Relaxed structures: amorphous Sb21Ge19Te60

A learned potential made each cell by melting and quenching, and DFT then relaxed it at 0 K.

A cell of the glass, with its volume free (Ge19Sb20Te59), relaxed in r2SCAN+rVV10:
98
Lattice="14.9842 0 0 0 14.9842 0 0 0 14.9842" pbc="T T T"
Te 3.797 2.192 0.31
Te 12.819 14.298 0.325
Te 2.538 5.828 0.375
Ge 10.379 8.377 0.541
Te 1.539 13.362 0.483
Te 6.165 13.657 0.451
Te 4.027 9.885 0.593
Te 12.023 6.171 0.731
Sb 10.011 14.144 0.687
Te 14.387 2.855 0.811
Sb 9.489 4.916 0.903
Te 0.729 9.426 1.079
Te 8.02 7.148 1.772
Sb 0.463 6.779 2.112
Sb 12.786 11.382 2.052
Sb 3.581 14.559 2.417
Ge 7.27 2.167 2.738
Ge 4.28 7.203 2.92
Te 5.217 4.546 3.037
Te 11.659 8.903 2.968
Te 10.554 12.832 3.122
Te 1.017 0.516 3.329
Te 9.357 3.618 3.569
Te 7.391 10.222 3.677
Te 1.449 3.251 3.884
Te 8.256 14.803 4.059
Te 12.628 1.125 4.193
Te 12.913 5.108 4.216
Ge 7.514 5.742 4.238
Te 14.52 12.121 4.18
Te 2.035 6.909 4.42
Te 3.607 12.391 4.351
Te 4.929 0.964 4.827
Te 5.829 8.309 4.997
Sb 9.866 9.971 5.068
Ge 4.488 3.577 5.499
Ge 13.306 13.965 5.601
Sb 14.154 3.027 5.693
Sb 2.68 14.553 5.919
Te 9.4 7.34 6.004
Sb 9.964 0.92 6.221
Te 13.384 8.86 6.252
Ge 6.68 13.574 6.292
Te 7.128 3.665 6.578
Sb 12.03 6.436 6.564
Te 11.046 13.315 6.742
Te 3.906 6.125 7.28
Te 7.588 11.134 7.488
Te 2.193 10.005 7.649
Te 14.775 14.572 7.654
Te 8.01 0.114 8.214
Te 4.436 13.901 8.224
Te 14.891 5.481 8.253
Sb 4.754 8.657 8.338
Te 2.335 2.389 8.398
Te 11.805 2.376 8.631
Sb 14.453 8.38 8.914
Sb 5.998 4.547 8.985
Ge 2.366 4.944 9.112
Te 7.514 6.893 9.239
Ge 12.504 14.756 9.25
Sb 8.974 12.442 9.54
Sb 2.485 12.037 9.627
Ge 4.448 1.286 9.674
Te 11.867 7.196 9.854
Te 12.86 11.217 10.008
Te 7.876 2.664 10.581
Ge 13.668 5.003 10.759
Te 4.876 10.958 10.858
Ge 10.61 2.742 11.038
Te 3.881 8.239 11.054
Te 8.974 9.777 11.163
Te 6.83 13.41 11.242
Ge 11.526 9.343 11.345
Te 14.448 14.88 11.426
Ge 2.498 5.666 11.568
Te 0.197 7.065 11.81
Te 3.227 14.804 11.82
Te 10.277 0.165 11.867
Sb 6.789 7.321 11.99
Te 1.039 3.433 12.067
Te 1.246 10.764 12.236
Sb 13.691 12.084 12.628
Ge 7.672 3.979 12.822
Te 5.273 4.966 12.804
Te 9.354 5.963 12.87
Ge 12.517 0.647 13.055
Te 12.746 9.336 13.636
Ge 7.353 12.163 13.584
Sb 5.685 0.862 13.651
Sb 3.369 12.15 13.664
Te 12.367 3.181 13.812
Sb 1.524 1.038 13.902
Te 9.925 11.893 13.959
Ge 2.246 8.322 14.06
Ge 0.105 4.994 14.162
Te 6.654 9.778 14.448
Te 8.032 2.263 14.834

A cell of the glass, with its volume free (Ge19Sb20Te59), relaxed in r2SCAN+rVV10:
98
Lattice="14.9407 0 0 0 14.9407 0 0 0 14.9407" pbc="T T T"
Ge 1.613 2.092 0.076
Te 6.508 8.603 0.052
Te 2.548 6.663 0.451
Sb 12.942 10.338 0.658
Te 10.973 0.594 0.845
Ge 12.867 6.59 0.751
Ge 4.63 5.178 0.915
Sb 6.38 11.755 0.907
Sb 1.998 12.19 1.079
Te 8.053 3.009 1.416
Ge 14.937 3.771 1.43
Te 3.733 2.818 1.672
Sb 13.625 14.584 1.685
Te 10.789 7.745 1.881
Te 0.468 9.954 2.025
Te 6.139 14.292 2.213
Te 4.145 10.625 2.349
Sb 11.156 2.827 2.502
Te 14.531 6.21 2.754
Te 8.388 10.959 2.766
Te 1.68 14.286 2.902
Te 5.799 6.362 3.031
Te 13.958 2.039 3.314
Te 12.362 12.802 3.523
Sb 9.653 13.985 3.566
Sb 3.26 7.511 3.786
Te 7.044 2.167 3.935
Sb 4.585 13.029 4.283
Sb 12.138 7.374 4.366
Sb 4.592 3.808 4.777
Te 9.243 5.634 4.857
Te 10.701 1.391 5.021
Te 1.982 5.221 4.956
Sb 6.859 11.224 5.189
Te 14.273 9.285 5.306
Te 10.286 9.385 5.593
Te 3.141 1.723 6.034
Ge 6.479 6.975 6.128
Sb 14.723 13.532 6.076
Sb 8.52 3.26 6.167
Te 8.631 13.217 6.161
Te 5.466 0.156 6.255
Te 4.125 8.514 6.333
Te 1.895 11.65 6.313
Te 13.697 5.693 6.937
Ge 12.443 9.89 7.087
Te 5.846 4.592 7.229
Ge 9.993 7.059 7.183
Sb 1.342 7.325 7.234
Te 14.659 2.912 7.325
Te 12.502 12.423 7.637
Sb 3.53 13.495 8.053
Te 0.686 0.258 8.304
Te 7.721 7.853 8.421
Te 5.527 11.489 8.358
Te 11.863 0.953 8.51
Te 10.215 4.468 9.06
Ge 12.343 6.085 9.15
Te 2.554 5.443 9.208
Ge 9.683 14.549 9.315
Te 11.701 8.656 9.388
Te 8.117 1.869 9.521
Ge 0.615 3.715 9.624
Te 0.703 9.026 9.563
Te 9.049 11.023 9.907
Te 4.821 0.527 10.052
Ge 7.992 5.688 10.147
Sb 13.339 14.344 10.321
Te 1.732 12.606 10.446
Sb 6.888 13.181 10.407
Sb 3.523 10.36 10.768
Te 13.923 5.248 11.119
Ge 1.308 6.998 11.255
Ge 1.213 2.02 11.393
Ge 2.748 14.936 11.461
Te 13.035 10.908 11.56
Ge 10.568 11.78 11.844
Te 4.926 6.87 11.864
Te 9.448 7.183 11.937
Te 10.778 14.406 11.862
Ge 7.784 2.001 12.096
Sb 7.525 9.441 12.313
Te 13.875 1.359 12.386
Te 5.379 2.993 12.446
Te 5.38 11.868 12.407
Te 2.063 3.865 13.041
Te 7.595 14.608 13.237
Te 9.688 3.334 13.277
Te 2.283 9.925 13.34
Ge 5.991 5.225 13.693
Te 13.357 8.193 13.718
Te 13.855 12.426 13.852
Ge 4.095 8.203 13.962
Te 9.417 10.822 13.973
Te 3.154 14.73 14.039
Sb 8.581 5.73 14.299
Ge 5.607 1.154 14.784
Te 12.765 4.138 14.804

A cell of the glass, with its volume free (Ge19Sb22Te61), relaxed in r2SCAN+rVV10:
102
Lattice="15.1446 0 0 0 15.1446 0 0 0 15.1446" pbc="T T T"
Te 9.601 1.954 0.134
Te 11.896 5.862 0.438
Sb 1.477 11.14 0.477
Ge 7.322 3.275 0.892
Ge 10.672 8.206 0.988
Te 3.664 12.857 1.126
Te 7.247 13.59 1.123
Ge 9.625 14.693 1.213
Te 6.375 8.345 1.54
Te 13.27 2.22 1.767
Sb 5.364 5.604 1.9
Te 12.79 9.48 1.921
Te 9.132 5.07 2.153
Sb 0.626 3.242 2.63
Ge 8.721 7.662 2.587
Ge 2.372 14.782 2.711
Te 14.464 13.427 2.799
Te 4.016 1.92 2.882
Te 0.934 9.897 3.043
Te 6.798 1.618 3.091
Ge 12.178 4.876 3.088
Te 2.932 6.384 3.076
Ge 12.09 11.883 3.233
Te 14.728 5.742 3.608
Te 9.371 10.581 3.57
Ge 13.007 0.369 3.657
Te 10.446 14.804 3.703
Sb 6.719 11.378 3.997
Sb 3.413 9.004 4.074
Te 11.537 7.407 4.33
Te 3.342 13.014 4.596
Sb 8.306 3.528 4.838
Ge 7.802 7.36 4.953
Ge 0.749 11.936 5.036
Te 6.117 5.338 5.093
Te 0.751 2.056 5.284
Ge 13.928 8.404 5.429
Te 7.319 13.601 5.66
Te 11.842 3.179 5.859
Te 12.757 10.954 5.878
Ge 13.493 0.966 6.089
Te 6.628 9.443 6.156
Te 9.819 6.336 6.32
Sb 9.983 10.116 6.396
Sb 14.672 4.469 6.53
Te 2.044 9.566 6.549
Ge 3.017 14.127 6.938
Te 2.322 5.541 7.039
Te 4.274 1.188 7.223
Ge 9.192 12.577 7.182
Te 7.915 2.062 7.293
Te 0.446 14.027 7.312
Te 11.442 14.035 7.27
Te 13.55 7.14 7.857
Ge 10.347 2.654 8
Te 4.042 12.395 8.617
Sb 1.13 7.58 8.712
Te 14.749 2.668 8.891
Sb 2.37 3.63 9.237
Te 11.242 0.646 9.37
Te 7.78 7.868 9.38
Te 14.833 10.651 9.524
Te 10.433 4.686 9.643
Te 8.091 12.676 9.552
Te 11.089 9.716 9.674
Sb 5.258 14.771 9.707
Sb 1.161 13.2 10.027
Te 5.429 4.737 10.114
Ge 13.699 4.774 10.501
Te 3.88 9.049 10.624
Sb 12.307 12.173 10.734
Sb 8.599 10.159 10.849
Te 2.944 0.737 10.944
Ge 5.757 7.235 10.908
Te 7.634 1.693 10.982
Te 1.282 5.585 11.041
Te 14.205 14.77 11.335
Sb 9.978 3.056 11.935
Ge 0.157 9.561 12.016
Te 13.436 7.438 12.193
Te 5.83 13.159 12.246
Te 10.059 13.172 12.493
Ge 6.241 3.809 12.565
Te 13.142 3.14 12.665
Te 2.031 12.147 12.736
Sb 0.79 2.989 13.033
Te 13.205 10.979 13.145
Sb 4.688 9.955 13.221
Te 8.489 5.126 13.281
Sb 7.527 0.03 13.386
Sb 6.455 7.54 13.504
Sb 3.494 14.624 13.546
Te 9.657 8.834 13.846
Sb 14.774 13.484 13.771
Te 4.503 5.567 14.089
Te 5.397 1.787 14.337
Sb 14.347 7.195 14.824
Te 1.164 0.846 14.921
Te 2.871 8.769 14.984
Te 11.393 13.316 15.024
Te 0.977 4.944 15.069
Te 7.937 10.85 15.105

A cell of the glass, with its volume free (Ge19Sb20Te59), relaxed in r2SCAN+rVV10:
98
Lattice="14.9885 0 0 0 14.9885 0 0 0 14.9885" pbc="T T T"
Te 4.727 9.699 0.184
Te 4.163 5.077 0.328
Te 10.883 14.96 0.447
Sb 1.774 6.653 0.536
Ge 4.972 12.281 0.56
Te 13.705 0.112 0.798
Te 11.396 7.268 1.42
Te 2.505 12.829 1.391
Te 11.066 11.74 1.64
Sb 13.875 12.286 1.697
Te 1.882 1.83 1.768
Sb 4.78 2.304 1.78
Te 0.025 9.181 1.807
Te 8.082 3.199 2.002
Te 8.132 9.603 2.42
Sb 6.771 12.849 2.535
Ge 10.404 1.77 2.585
Te 13.496 3.654 2.6
Ge 2.679 10.294 2.742
Sb 10.886 9.396 3.213
Sb 1.312 4.305 3.256
Sb 5.587 6.582 3.299
Ge 12.608 5.975 3.362
Te 4.828 14.81 3.414
Te 9.287 14.864 4.178
Te 4.547 4.128 4.319
Te 13.05 14.684 4.345
Te 14.776 7.037 4.383
Te 5.137 11.405 4.434
Te 3.324 7.744 4.507
Ge 7.006 1.242 4.593
Sb 0.866 14.948 4.689
Ge 7.22 9.782 4.87
Te 1.54 11.427 5.044
Ge 0.948 2.58 5.359
Sb 10.748 3.228 5.382
Te 10.957 6.045 5.379
Te 7.927 3.852 5.574
Te 13.933 10.723 5.727
Te 7.07 7.319 5.751
Te 9.026 11.157 6.258
Ge 13.349 13.194 6.502
Ge 4.245 6.198 6.623
Ge 14.417 5.8 6.688
Te 13.855 3.248 6.825
Te 6.823 14.981 7.019
Te 3.016 2.596 7.063
Sb 3.532 9.962 7.292
Te 0.44 14.451 7.515
Sb 3.926 14.797 7.464
Ge 7.928 2.375 7.733
Te 1.738 5.866 7.872
Te 10.543 2.434 8.117
Te 11.387 13.182 8.234
Te 13.002 7.319 8.252
Te 8.823 9.584 8.512
Te 4.978 11.867 8.864
Te 1.276 10.589 8.95
Te 4.379 7.747 9.113
Te 8.329 5.631 9.181
Te 6.521 3.52 9.619
Sb 0.305 7.934 9.783
Sb 1.635 1.928 9.994
Te 4.2 0.698 10.144
Te 8.082 13.909 10.197
Ge 7.946 11.271 10.429
Te 13.061 13.606 10.365
Sb 7.013 7.681 10.573
Ge 3.509 10.444 10.719
Te 13.51 3.46 10.899
Te 13.263 9.677 10.949
Te 2.559 4.356 11.211
Te 9.695 1.946 11.272
Sb 10.93 4.513 11.508
Ge 0.127 5.679 11.809
Te 10.175 11.138 12.123
Te 2.671 12.593 12.258
Sb 11.652 0.27 12.444
Te 5.429 6.153 12.369
Te 6.212 10.442 12.384
Ge 9.435 13.656 12.438
Te 0.82 0.765 12.637
Te 12.608 7.899 12.962
Te 1.771 8.135 13.025
Te 9.141 7.712 13.128
Sb 5.378 13.361 13.067
Ge 13.642 2.228 13.362
Te 4.915 1.295 13.904
Sb 2.455 2.912 13.872
Te 14.278 11.817 13.873
Ge 8.452 10.188 14.035
Sb 8.23 3.663 14.213
Ge 14.551 9.192 14.19
Te 10.996 4.303 14.332
Te 14.804 4.832 14.392
Ge 2.129 10.968 14.383
Te 8.009 14.253 14.54
Sb 7.149 6.378 14.597
